Relaxed structures from a DFT study of interstitial H in amorphous In-Ga oxide (In:Ga = 1:1)

They can include metastable forms and reference structures, such as a clean host or a free molecule. Learned potentials proposed many of the starting structures, and made any amorphous part.

A periodic cell (Ga36HIn36O108, charge +1), relaxed in r2SCAN:
181
Lattice="13.1634 0 0 0 13.1634 0 0 0 13.1634" pbc="T T T"
O 7.893 4.981 0.169
O 11.758 10.608 0.271
O 11.767 3.178 0.452
H 8.511 4.257 0.457
In 0.745 10.151 0.462
Ga 8.557 12.178 0.496
Ga 2.089 0.446 0.651
O 2.626 9.234 0.732
O 6.707 12.588 0.764
O 10.366 5.582 0.933
O 10.355 8.207 0.928
O 10.202 0.085 1.068
O 3.857 0.752 1.188
O 6.111 2.689 1.212
O 1.435 12.031 1.155
O 1.138 1.905 1.285
O 9.228 2.99 1.311
Ga 5.29 5.447 1.587
In 2.68 7.373 1.734
Ga 5.924 8.553 1.673
In 4.856 12.018 1.676
Ga 4.387 2.421 1.771
O 3.856 4.239 1.781
O 7.616 7.698 1.798
O 9.14 11.111 1.89
Ga 10.786 3.836 1.998
O 4.747 7.174 2.024
Ga 11.13 6.78 2.193
In 11.288 11.467 2.249
In 9.046 9.202 2.49
O 5.625 10.183 2.507
Ga 9.778 0.959 2.618
O 1.742 5.724 2.604
O 0.212 10.193 2.597
In 7.614 3.267 2.751
O 6.668 5.184 2.762
O 8.01 1.184 2.876
O 12.732 12.767 2.935
O 11.777 5.106 2.968
In 0.09 1.615 3.096
O 11.098 2.239 3.111
O 3.181 11.546 3.106
Ga 1.206 11.839 3.084
Ga 2.617 4.13 3.219
O 12.609 7.476 3.27
Ga 8.046 6.312 3.39
O 9.738 7.354 3.406
O 3.812 2.324 3.518
Ga 0.228 5.681 3.619
O 2.378 8.406 3.591
O 9.107 4.728 3.73
O 0.925 3.496 3.756
O 5.508 12.661 3.812
Ga 0.582 8.933 3.912
O 10.665 10.059 3.855
O 10.237 12.926 4.01
O 7.655 9.525 4.085
Ga 3.192 10.006 4.108
Ga 6.268 10.833 4.216
O 1.69 0.284 4.258
O 6.539 2.773 4.546
In 3.726 0.348 4.553
In 7.166 0.665 4.696
O 3.542 4.62 4.735
O 1.516 10.503 4.887
Ga 4.814 3.297 5.047
In 10.961 8.264 5.012
O 7.476 7.029 5.064
O 4.726 9.972 5.143
O 12.807 1.55 5.245
In 9.57 11.362 5.243
In 10.808 1.436 5.252
O 7.54 11.82 5.253
Ga 9.925 4.942 5.439
O 0.771 5.598 5.43
O 8.882 1.804 5.686
O 12.947 8.596 5.691
Ga 7.972 8.717 5.69
In 0.287 3.496 5.852
O 11.018 6.396 5.935
O 4.418 1.751 5.983
O 11.155 3.599 5.978
Ga 1.053 0.443 6.064
O 4.733 6.934 6.11
In 2.959 5.795 6.322
O 9.589 9.388 6.284
Ga 6.666 5.987 6.376
O 5.662 4.4 6.465
O 8.385 4.951 6.485
Ga 4.932 8.674 6.477
O 13.02 12.347 6.612
In 7.41 3.132 6.719
In 0.411 10.356 6.704
O 6.96 0.964 6.823
O 2.826 12.834 6.809
O 1.46 2.093 6.942
O 6.705 9.097 6.944
O 10.111 12.822 6.899
In 12.885 6.591 7.043
Ga 8.835 0.88 7.513
In 3.355 1.666 7.728
O 1.764 6.924 7.656
O 13.08 4.425 7.836
O 3.187 4.316 7.883
O 4.11 9.273 8.002
O 5.532 11.583 8.016
In 11.171 3.481 8.137
In 3.354 11.266 8.145
Ga 6.242 0.072 8.236
O 9.232 2.607 8.2
O 6.5 6.428 8.172
O 11.98 10.349 8.219
In 11.779 12.587 8.277
Ga 6.673 10.202 8.449
O 1.52 10.27 8.444
O 11.774 1.563 8.716
In 5.082 4.95 8.671
O 6.722 3.4 8.795
O 12.253 7.499 8.815
O 5.017 1.187 8.96
O 9.435 7.845 9.022
In 10.153 9.802 9.013
O 7.867 0.386 9.089
O 8.292 10.663 9.08
In 1.379 3.687 9.166
O 10.394 5.004 9.338
Ga 2.175 6.722 9.423
O 2.543 2.043 9.618
O 4.037 6.742 9.699
Ga 10.794 6.774 9.67
Ga 4.442 8.523 9.686
In 7.609 7.229 9.753
O 6.267 8.932 9.808
In 0.128 9.337 9.768
O 0.2 12.916 9.778
In 8.626 3.719 9.901
O 10.506 11.949 9.917
O 3.288 12.229 10.032
Ga 5.776 2.413 10.116
Ga 12.564 1.343 10.384
O 1.906 5.221 10.44
O 4.817 3.987 10.575
O 1.247 7.801 10.596
In 8.488 12.295 10.569
O 7.592 5.382 10.659
O 0.097 2.954 10.827
Ga 1.601 12.258 10.76
O 11.404 9.496 10.9
O 3.654 9.578 10.879
O 6.323 11.655 10.861
Ga 3.132 1.807 11.317
Ga 4.683 12.314 11.285
O 9.997 3.311 11.44
O 7.045 2.786 11.48
O 0.652 10.84 11.478
O 4.887 1.071 11.574
O 10.759 6.852 11.578
In 11.713 11.653 11.619
O 7.99 8.005 11.717
O 11.723 0.592 11.843
In 7.006 9.825 11.754
In 3.484 5.051 11.878
O 1.966 0.498 11.967
Ga 6.633 4.563 11.994
In 11.199 4.83 12.185
Ga 0.895 6.854 12.179
O 8.728 10.959 12.221
O 8.527 0.516 12.267
O 2.735 3.17 12.478
O 0.017 5.283 12.563
Ga 11.383 8.645 12.575
Ga 3.863 9.695 12.65
In 10.246 1.749 12.819
In 0.636 3.27 12.894
O 5.304 5.425 12.892
O 4.09 11.547 12.868
In 6.657 1.272 12.963
O 2.538 6.554 12.953
O 13.108 8.183 13.084
O 5.582 9.086 13.094
In 8.845 6.867 13.159

A periodic cell (Ga36HIn36O108, charge +1), relaxed in HSE06:
181
Lattice="13.1634 0 0 0 13.1634 0 0 0 13.1634" pbc="T T T"
In 8.826 6.901 0.024
O 7.905 5.01 0.142
O 11.783 10.634 0.277
O 11.748 3.187 0.439
H 8.502 4.292 0.472
In 0.744 10.145 0.461
Ga 8.543 12.191 0.499
Ga 2.077 0.454 0.644
O 2.612 9.211 0.696
O 6.705 12.627 0.787
O 10.355 5.608 0.934
O 10.359 8.216 0.919
O 10.173 0.112 1.06
O 1.453 12.023 1.137
O 3.836 0.76 1.21
O 6.119 2.667 1.237
O 1.097 1.895 1.258
O 9.216 3.029 1.319
Ga 5.294 5.445 1.586
In 2.688 7.371 1.728
Ga 5.926 8.567 1.666
In 4.849 12.032 1.673
Ga 4.401 2.416 1.802
O 3.871 4.231 1.817
O 7.622 7.728 1.791
O 9.165 11.116 1.871
Ga 10.787 3.841 1.991
O 4.754 7.177 2.001
Ga 11.126 6.791 2.196
In 11.299 11.469 2.239
In 9.046 9.223 2.497
O 5.621 10.203 2.485
Ga 9.788 0.954 2.625
O 1.755 5.738 2.634
O 0.227 10.203 2.602
O 6.697 5.194 2.735
In 7.617 3.272 2.77
O 8.037 1.213 2.921
O 11.791 5.114 2.939
O 12.744 12.776 2.895
In 0.092 1.616 3.091
O 11.103 2.245 3.101
O 3.175 11.541 3.104
Ga 1.215 11.844 3.055
Ga 2.621 4.146 3.242
O 12.608 7.484 3.266
Ga 8.056 6.315 3.406
O 9.735 7.372 3.399
O 3.825 2.317 3.541
Ga 0.224 5.701 3.62
O 2.374 8.421 3.564
O 0.943 3.473 3.758
O 9.11 4.743 3.756
O 10.662 10.074 3.842
O 5.493 12.669 3.825
Ga 0.585 8.944 3.917
O 10.265 12.942 4.021
O 7.617 9.505 4.057
Ga 3.184 10.01 4.112
Ga 6.26 10.838 4.195
O 1.691 0.26 4.268
In 3.72 0.363 4.545
O 6.536 2.771 4.563
In 7.16 0.667 4.705
O 3.534 4.604 4.77
O 1.524 10.474 4.915
In 10.955 8.277 5.009
Ga 4.81 3.283 5.082
O 7.485 7.022 5.078
O 4.729 9.961 5.123
In 10.806 1.476 5.232
O 12.801 1.548 5.24
In 9.588 11.382 5.241
O 7.562 11.821 5.194
O 0.751 5.58 5.427
Ga 9.927 4.951 5.46
O 8.893 1.795 5.714
O 12.928 8.612 5.681
Ga 7.957 8.729 5.668
In 0.31 3.481 5.85
O 11.019 6.409 5.928
O 4.401 1.732 6.001
O 11.159 3.606 5.988
Ga 1.04 0.427 6.061
O 4.731 6.942 6.117
O 9.575 9.395 6.23
In 2.968 5.808 6.334
Ga 6.682 5.978 6.39
O 5.673 4.396 6.476
O 8.384 4.937 6.494
Ga 4.938 8.681 6.471
O 13.022 12.333 6.635
In 7.414 3.123 6.733
In 0.405 10.346 6.714
O 6.968 0.957 6.825
O 2.817 12.803 6.84
O 1.479 2.07 6.918
O 6.707 9.111 6.936
O 10.105 12.794 6.914
In 12.879 6.571 7.038
Ga 8.848 0.873 7.516
O 1.745 6.917 7.645
In 3.342 1.583 7.739
O 13.092 4.388 7.833
O 3.185 4.373 7.896
O 4.115 9.279 7.996
O 5.542 11.579 8.031
In 11.178 3.46 8.136
Ga 6.253 0.068 8.241
O 9.236 2.598 8.216
O 6.506 6.426 8.179
O 11.971 10.337 8.239
In 3.352 11.246 8.16
In 11.768 12.568 8.285
O 1.514 10.248 8.442
Ga 6.687 10.201 8.451
O 11.757 1.542 8.718
In 5.082 4.96 8.67
O 6.73 3.403 8.797
O 12.256 7.475 8.804
O 5.032 1.185 8.963
O 9.445 7.852 9.046
O 7.883 0.354 9.077
In 10.164 9.804 9.082
O 8.299 10.642 9.111
In 1.403 3.696 9.165
O 10.393 4.995 9.306
Ga 2.176 6.718 9.41
O 2.564 2.057 9.606
O 4.03 6.759 9.674
Ga 10.801 6.757 9.656
Ga 4.449 8.527 9.677
In 7.619 7.231 9.753
O 6.274 8.924 9.798
In 0.132 9.326 9.768
O 0.186 12.906 9.79
In 8.633 3.734 9.892
O 10.51 11.934 9.948
O 3.282 12.219 10.033
Ga 5.768 2.433 10.107
Ga 12.552 1.335 10.379
O 1.915 5.224 10.438
O 4.803 3.996 10.556
O 7.58 5.38 10.636
O 1.237 7.787 10.587
In 8.485 12.293 10.579
O 0.123 2.926 10.81
Ga 1.596 12.255 10.76
O 11.422 9.493 10.913
O 3.673 9.575 10.878
O 6.317 11.65 10.867
Ga 3.127 1.806 11.312
Ga 4.681 12.315 11.284
O 9.985 3.336 11.444
O 7.019 2.795 11.484
O 0.652 10.839 11.476
O 4.876 1.069 11.577
O 10.771 6.849 11.564
In 11.734 11.663 11.631
O 7.984 8.002 11.718
In 7 9.821 11.742
O 11.698 0.6 11.836
In 3.476 5.034 11.881
O 1.974 0.491 11.96
Ga 6.643 4.574 11.986
In 11.174 4.847 12.213
Ga 0.896 6.84 12.172
O 8.689 10.97 12.23
O 8.51 0.529 12.26
O 2.712 3.167 12.464
O 0.003 5.269 12.53
Ga 11.39 8.602 12.557
Ga 3.868 9.701 12.648
In 10.226 1.763 12.809
In 0.614 3.264 12.87
O 5.292 5.386 12.894
O 4.106 11.547 12.872
In 6.647 1.284 12.956
O 2.522 6.518 12.967
O 13.112 8.175 13.075
O 5.586 9.094 13.088

A periodic cell (Ga36In36O108), relaxed in r2SCAN:
180
Lattice="13.1634 0 0 0 13.1634 0 0 0 13.1634" pbc="T T T"
In 8.682 6.761 0.135
O 11.781 10.697 0.349
O 11.774 3.144 0.402
In 0.7 10.122 0.47
Ga 8.548 12.177 0.499
Ga 2.115 0.439 0.608
O 7.502 5.12 0.657
O 2.602 9.201 0.709
O 6.698 12.574 0.751
O 10.315 5.52 0.883
O 10.336 8.136 0.884
O 10.172 0.075 1.052
O 1.475 12.015 1.113
O 3.874 0.756 1.184
O 6.118 2.693 1.183
O 1.148 1.883 1.251
O 9.309 2.804 1.388
Ga 5.502 5.428 1.483
Ga 4.39 2.446 1.742
In 2.745 7.324 1.684
Ga 5.925 8.57 1.687
In 4.855 12.013 1.687
O 3.938 4.27 1.755
Ga 10.812 3.813 1.943
O 4.81 7.135 1.91
O 7.602 7.727 1.896
O 9.09 11.103 1.899
Ga 11.113 6.759 2.15
In 11.237 11.569 2.251
Ga 9.725 1.101 2.525
In 9.074 9.199 2.496
O 5.645 10.187 2.535
O 1.762 5.711 2.563
O 0.306 10.168 2.624
In 7.608 3.351 2.677
O 7.951 1.221 2.863
O 11.808 5.105 2.876
O 12.776 12.756 2.931
O 6.533 5.2 3.044
Ga 1.247 11.823 3.023
In 0.138 1.604 3.079
O 11.174 2.248 3.101
O 3.195 11.497 3.093
Ga 2.679 4.154 3.182
O 12.622 7.468 3.25
O 9.752 7.348 3.397
O 3.845 2.343 3.501
Ga 7.998 6.312 3.464
Ga 0.246 5.68 3.57
O 2.451 8.35 3.573
O 0.979 3.487 3.73
O 9.116 4.747 3.716
O 10.682 10.08 3.839
O 5.507 12.656 3.818
Ga 0.653 8.892 3.913
O 10.207 12.958 3.916
O 7.708 9.545 4.138
Ga 3.237 9.967 4.109
O 1.725 0.254 4.243
Ga 6.3 10.837 4.235
In 3.75 0.379 4.554
O 6.584 2.798 4.564
In 7.17 0.691 4.68
O 3.577 4.646 4.716
Ga 4.863 3.336 5.025
In 10.984 8.269 4.976
O 1.601 10.402 4.952
In 10.827 1.438 5.168
O 12.828 1.525 5.229
O 7.53 7.047 5.161
O 4.772 9.945 5.155
In 9.581 11.386 5.2
O 7.552 11.85 5.261
Ga 9.933 4.938 5.421
O 0.78 5.591 5.385
O 8.915 1.773 5.686
O 12.962 8.564 5.678
In 0.319 3.479 5.812
Ga 8.018 8.743 5.75
O 11.168 3.59 5.93
O 11.018 6.396 5.907
Ga 1.068 0.413 6.044
O 4.435 1.79 5.969
O 4.779 6.916 6.205
In 2.96 5.808 6.287
O 9.648 9.411 6.306
O 5.685 4.4 6.509
O 8.415 4.93 6.502
Ga 6.716 5.985 6.462
Ga 4.972 8.67 6.505
O 13.051 12.303 6.594
In 7.429 3.118 6.729
In 0.444 10.309 6.711
O 6.967 0.974 6.816
O 2.864 12.824 6.795
O 1.477 2.07 6.901
O 10.13 12.775 6.875
In 12.891 6.58 6.993
O 6.738 9.081 7.004
Ga 8.864 0.852 7.478
O 1.765 6.938 7.615
In 3.371 1.659 7.707
O 3.135 4.305 7.817
O 13.077 4.403 7.789
O 4.156 9.267 8.037
O 5.554 11.566 8.025
In 11.171 3.439 8.085
In 3.37 11.255 8.14
Ga 6.259 0.061 8.222
O 9.229 2.579 8.189
O 12.005 10.321 8.223
O 6.554 6.342 8.293
In 11.798 12.553 8.256
O 1.546 10.246 8.454
Ga 6.659 10.172 8.52
In 5.023 4.913 8.641
O 11.772 1.529 8.683
O 12.251 7.495 8.753
O 5.043 1.19 8.94
O 6.759 3.434 8.851
O 7.899 0.335 9.049
O 9.421 7.805 9.025
In 10.159 9.761 8.97
In 1.37 3.647 9.119
O 8.293 10.595 9.146
O 10.396 4.964 9.282
Ga 2.138 6.707 9.388
O 2.456 1.942 9.561
Ga 10.814 6.729 9.587
O 4.004 6.702 9.678
Ga 4.444 8.477 9.714
O 0.232 12.908 9.725
In 0.13 9.349 9.785
In 8.635 3.72 9.896
In 7.642 7.175 9.875
O 6.273 8.873 9.869
O 10.523 11.916 9.9
O 3.298 12.187 10.034
Ga 5.772 2.426 10.123
Ga 12.575 1.31 10.35
O 4.547 3.795 10.392
O 1.848 5.2 10.387
O 1.218 7.778 10.572
In 8.508 12.278 10.557
Ga 1.597 12.248 10.748
O 0.076 2.936 10.791
O 7.823 5.381 10.933
O 3.64 9.53 10.894
O 11.381 9.47 10.908
O 6.329 11.624 10.853
Ga 3.146 1.827 11.241
Ga 4.689 12.297 11.283
O 9.996 3.275 11.412
O 7 2.821 11.52
O 10.851 6.793 11.481
O 0.63 10.832 11.462
O 4.892 1.05 11.553
In 11.663 11.601 11.655
O 11.722 0.557 11.804
In 3.457 5.015 11.799
O 8.072 8.015 11.801
In 7.044 9.819 11.776
O 1.994 0.495 11.93
O 8.505 0.518 12.236
Ga 6.795 4.541 12.229
In 11.186 4.798 12.153
Ga 0.88 6.831 12.164
O 8.759 10.972 12.224
O 2.716 3.144 12.447
Ga 11.324 8.425 12.462
O 0.004 5.26 12.561
O 5.242 5.357 12.744
Ga 3.861 9.689 12.659
In 10.251 1.715 12.774
In 0.634 3.246 12.857
O 2.528 6.527 12.903
O 4.098 11.539 12.871
In 6.639 1.254 12.954
O 13.067 8.16 13.047
O 5.601 9.116 13.107

A periodic cell (Ga36In36O108), relaxed in HSE06:
180
Lattice="13.1634 0 0 0 13.1634 0 0 0 13.1634" pbc="T T T"
In 8.659 6.802 0.156
O 11.749 3.157 0.389
O 11.821 10.767 0.376
In 0.697 10.117 0.485
Ga 8.523 12.192 0.505
Ga 2.105 0.455 0.603
O 7.473 5.172 0.605
O 2.589 9.179 0.672
O 6.689 12.625 0.776
O 10.29 5.543 0.883
O 10.343 8.142 0.869
O 10.143 0.102 1.049
O 1.506 12.011 1.094
O 3.854 0.77 1.205
O 1.106 1.88 1.222
O 6.132 2.68 1.219
O 9.301 2.824 1.41
Ga 5.516 5.425 1.466
In 2.759 7.322 1.678
Ga 5.927 8.582 1.678
In 4.846 12.03 1.685
Ga 4.411 2.44 1.784
O 3.953 4.257 1.792
Ga 10.808 3.828 1.938
O 4.822 7.134 1.887
O 7.609 7.759 1.886
O 9.101 11.112 1.883
Ga 11.108 6.776 2.145
In 11.227 11.606 2.252
Ga 9.729 1.119 2.525
In 9.072 9.225 2.505
O 5.637 10.206 2.508
O 1.775 5.728 2.593
O 0.345 10.183 2.645
In 7.607 3.344 2.718
O 11.83 5.125 2.832
O 7.974 1.248 2.918
O 12.794 12.777 2.888
O 6.572 5.202 3.015
Ga 1.261 11.841 2.986
In 0.141 1.612 3.073
O 11.184 2.265 3.092
O 3.193 11.495 3.101
Ga 2.685 4.173 3.203
O 12.621 7.488 3.25
O 9.751 7.368 3.384
O 3.869 2.326 3.534
Ga 8.016 6.315 3.473
O 2.457 8.36 3.546
Ga 0.241 5.717 3.57
O 1.007 3.458 3.734
O 9.131 4.758 3.734
O 10.679 10.102 3.82
O 5.497 12.661 3.834
Ga 0.671 8.905 3.934
O 10.236 12.979 3.918
O 7.662 9.516 4.105
Ga 3.236 9.966 4.115
Ga 6.294 10.837 4.212
O 1.728 0.226 4.259
In 3.746 0.382 4.555
O 6.578 2.791 4.599
In 7.165 0.682 4.698
O 3.568 4.624 4.752
In 10.982 8.285 4.966
O 1.633 10.338 5.015
In 10.826 1.488 5.141
Ga 4.85 3.311 5.068
O 4.784 9.934 5.134
O 12.822 1.523 5.227
O 7.543 7.035 5.169
In 9.606 11.406 5.202
O 7.578 11.84 5.202
Ga 9.934 4.948 5.441
O 0.76 5.576 5.377
O 8.929 1.752 5.711
O 12.94 8.576 5.677
Ga 8.006 8.751 5.721
In 0.351 3.463 5.808
O 11.169 3.596 5.935
O 11.017 6.409 5.894
Ga 1.051 0.393 6.042
O 4.421 1.759 5.997
O 4.778 6.925 6.197
O 9.636 9.414 6.238
In 2.97 5.825 6.296
O 5.688 4.394 6.524
O 8.408 4.91 6.503
Ga 6.724 5.973 6.464
Ga 4.982 8.676 6.496
O 13.052 12.28 6.617
In 7.43 3.103 6.741
In 0.443 10.29 6.736
O 6.98 0.957 6.824
O 2.855 12.784 6.829
O 1.499 2.04 6.879
O 10.121 12.732 6.902
In 12.885 6.569 6.978
O 6.745 9.092 6.992
Ga 8.88 0.838 7.485
O 1.747 6.937 7.599
In 3.358 1.562 7.724
O 3.128 4.366 7.83
O 13.09 4.362 7.777
O 4.157 9.268 8.023
O 5.567 11.56 8.043
In 11.182 3.413 8.076
Ga 6.273 0.053 8.237
O 9.237 2.565 8.198
In 3.371 11.23 8.159
O 6.553 6.346 8.286
O 11.997 10.304 8.258
In 11.788 12.528 8.267
O 1.541 10.232 8.47
Ga 6.681 10.171 8.515
In 5.023 4.926 8.636
O 11.755 1.503 8.681
O 12.262 7.459 8.744
O 6.769 3.425 8.845
O 7.919 0.304 9.046
O 5.057 1.181 8.95
O 9.438 7.813 9.043
In 1.395 3.659 9.112
In 10.175 9.767 9.071
O 10.392 4.947 9.24
O 8.302 10.577 9.181
Ga 2.134 6.707 9.37
O 2.479 1.962 9.553
Ga 10.82 6.702 9.559
O 3.994 6.721 9.651
Ga 4.449 8.482 9.7
O 0.216 12.897 9.742
In 0.139 9.345 9.801
In 8.642 3.728 9.877
In 7.651 7.182 9.856
O 6.279 8.867 9.853
O 10.528 11.9 9.943
O 3.294 12.181 10.037
Ga 5.764 2.444 10.112
Ga 12.561 1.305 10.343
O 4.559 3.824 10.379
O 1.851 5.207 10.379
O 1.209 7.766 10.566
In 8.505 12.276 10.574
Ga 1.594 12.242 10.748
O 0.093 2.915 10.769
O 7.788 5.378 10.873
O 3.66 9.529 10.89
O 11.396 9.467 10.936
O 6.323 11.623 10.861
Ga 3.137 1.818 11.242
Ga 4.689 12.301 11.285
O 9.971 3.3 11.42
O 6.971 2.833 11.523
O 10.855 6.772 11.454
O 0.629 10.831 11.466
O 4.878 1.051 11.56
In 11.694 11.621 11.675
O 11.698 0.574 11.798
In 3.434 5.002 11.795
O 8.062 8.01 11.788
In 7.033 9.812 11.761
O 1.996 0.486 11.925
O 8.489 0.532 12.234
Ga 6.776 4.571 12.187
In 11.159 4.808 12.178
Ga 0.877 6.821 12.16
O 8.711 10.982 12.238
O 2.685 3.143 12.423
Ga 11.326 8.371 12.44
O 13.149 5.25 12.529
O 5.207 5.321 12.742
Ga 3.864 9.695 12.654
In 10.229 1.73 12.766
In 0.608 3.242 12.83
In 6.629 1.279 12.949
O 2.505 6.493 12.92
O 4.116 11.538 12.875
O 13.063 8.155 13.039
O 5.602 9.118 13.097

A periodic cell (Ga36HIn36O108, charge +1), relaxed in r2SCAN:
181
Lattice="13.1634 0 0 0 13.1634 0 0 0 13.1634" pbc="T T T"
In 8.87 6.842 0.011
O 8.008 4.988 0.264
O 11.782 10.584 0.253
O 11.77 3.138 0.445
In 0.767 10.128 0.433
Ga 8.571 12.17 0.491
Ga 2.113 0.434 0.621
H 8.733 3.985 0.692
O 2.642 9.213 0.722
O 6.73 12.585 0.779
O 10.484 5.576 0.937
O 10.359 8.199 0.922
O 10.195 0.094 1.046
O 1.466 12.011 1.128
O 3.877 0.733 1.18
O 6.137 2.664 1.238
O 9.192 3.129 1.242
O 1.148 1.88 1.266
Ga 5.292 5.419 1.571
In 2.682 7.347 1.711
Ga 5.928 8.533 1.672
In 4.868 11.999 1.67
Ga 4.407 2.396 1.778
O 3.861 4.206 1.77
O 7.62 7.692 1.831
O 9.18 11.109 1.891
Ga 10.834 3.848 1.985
O 4.75 7.15 1.99
Ga 11.156 6.776 2.209
In 11.336 11.393 2.237
In 9.053 9.195 2.493
O 5.643 10.167 2.506
O 1.749 5.7 2.589
O 0.222 10.18 2.581
Ga 9.816 0.86 2.652
In 7.611 3.283 2.788
O 6.635 5.179 2.793
O 8.07 1.219 2.878
O 12.736 12.754 2.88
O 11.768 5.084 3.045
Ga 1.223 11.833 3.048
In 0.082 1.602 3.064
O 11.063 2.228 3.066
O 3.195 11.524 3.098
Ga 2.623 4.104 3.205
O 12.637 7.46 3.253
Ga 8.031 6.316 3.382
O 9.75 7.346 3.408
O 3.816 2.297 3.519
Ga 0.245 5.663 3.615
O 2.388 8.387 3.572
O 0.93 3.474 3.737
O 9.088 4.729 3.731
O 5.518 12.65 3.806
Ga 0.596 8.92 3.904
O 10.679 10.038 3.862
O 10.28 12.896 4.047
O 7.676 9.521 4.099
Ga 3.202 9.984 4.1
O 1.688 0.256 4.226
Ga 6.279 10.821 4.215
In 3.726 0.32 4.556
O 6.534 2.749 4.555
In 7.173 0.658 4.683
O 3.545 4.602 4.721
O 1.525 10.472 4.88
In 10.963 8.246 5.021
Ga 4.805 3.273 5.052
O 7.481 7.016 5.073
O 4.735 9.953 5.139
O 12.798 1.532 5.202
O 7.555 11.82 5.236
In 10.804 1.443 5.264
In 9.58 11.339 5.258
Ga 9.924 4.932 5.433
O 0.784 5.579 5.423
O 8.878 1.789 5.687
O 12.953 8.574 5.68
Ga 7.979 8.699 5.7
In 0.293 3.474 5.834
O 11.018 6.38 5.943
Ga 1.043 0.415 6.026
O 4.418 1.725 5.985
O 11.154 3.584 5.974
O 4.739 6.913 6.104
In 2.954 5.782 6.303
O 9.597 9.373 6.297
Ga 6.667 5.966 6.382
O 5.658 4.376 6.47
O 8.384 4.928 6.485
Ga 4.941 8.653 6.474
O 13.011 12.325 6.587
In 7.407 3.112 6.729
In 0.415 10.335 6.692
O 6.962 0.945 6.821
O 2.829 12.796 6.778
O 1.463 2.056 6.886
O 6.709 9.081 6.949
O 10.106 12.802 6.907
In 12.892 6.567 7.039
Ga 8.83 0.858 7.518
O 1.769 6.918 7.645
In 3.337 1.63 7.719
O 13.085 4.401 7.82
O 3.154 4.298 7.85
O 4.119 9.243 8.003
O 5.538 11.563 8.009
In 11.178 3.461 8.137
In 3.362 11.238 8.129
Ga 6.232 0.06 8.234
O 9.239 2.584 8.202
O 6.495 6.394 8.183
O 11.984 10.329 8.208
In 11.783 12.564 8.266
O 1.526 10.248 8.428
Ga 6.672 10.183 8.459
O 11.794 1.541 8.695
In 5.06 4.91 8.656
O 6.731 3.386 8.806
O 12.256 7.482 8.804
O 5.008 1.177 8.951
O 9.434 7.82 9.015
In 10.156 9.777 9.002
O 7.857 0.37 9.091
O 8.296 10.639 9.083
In 1.389 3.679 9.159
O 10.402 4.983 9.342
Ga 2.177 6.706 9.412
O 2.451 1.955 9.583
O 4.04 6.705 9.703
Ga 10.8 6.757 9.66
Ga 4.451 8.489 9.686
In 7.612 7.2 9.763
O 6.274 8.904 9.811
In 0.138 9.319 9.756
O 0.208 12.882 9.759
In 8.623 3.704 9.896
O 10.51 11.929 9.908
O 3.304 12.194 10.016
Ga 5.771 2.408 10.12
Ga 12.597 1.321 10.358
O 4.61 3.834 10.445
O 1.887 5.215 10.437
O 1.256 7.788 10.587
In 8.492 12.276 10.563
O 7.589 5.356 10.671
Ga 1.618 12.247 10.745
O 0.078 2.95 10.814
O 3.66 9.543 10.876
O 11.416 9.474 10.889
O 6.333 11.627 10.858
Ga 3.15 1.821 11.261
Ga 4.692 12.295 11.274
O 9.997 3.288 11.434
O 7.013 2.805 11.503
O 0.671 10.823 11.461
O 4.896 1.047 11.561
O 10.782 6.834 11.568
In 11.729 11.625 11.598
O 8.024 7.992 11.718
O 11.753 0.565 11.82
In 3.513 5.017 11.842
In 7.029 9.802 11.751
O 1.997 0.488 11.94
Ga 6.807 4.573 12.138
O 8.526 0.515 12.249
In 11.213 4.807 12.165
Ga 0.915 6.818 12.161
O 8.742 10.951 12.223
O 2.732 3.148 12.457
O 0.028 5.255 12.565
Ga 11.398 8.601 12.558
Ga 3.884 9.673 12.643
In 10.275 1.713 12.78
In 0.647 3.246 12.876
O 5.326 5.338 12.872
O 2.564 6.52 12.93
O 4.112 11.524 12.862
In 6.652 1.259 12.957
O 13.128 8.155 13.07
O 5.603 9.067 13.092
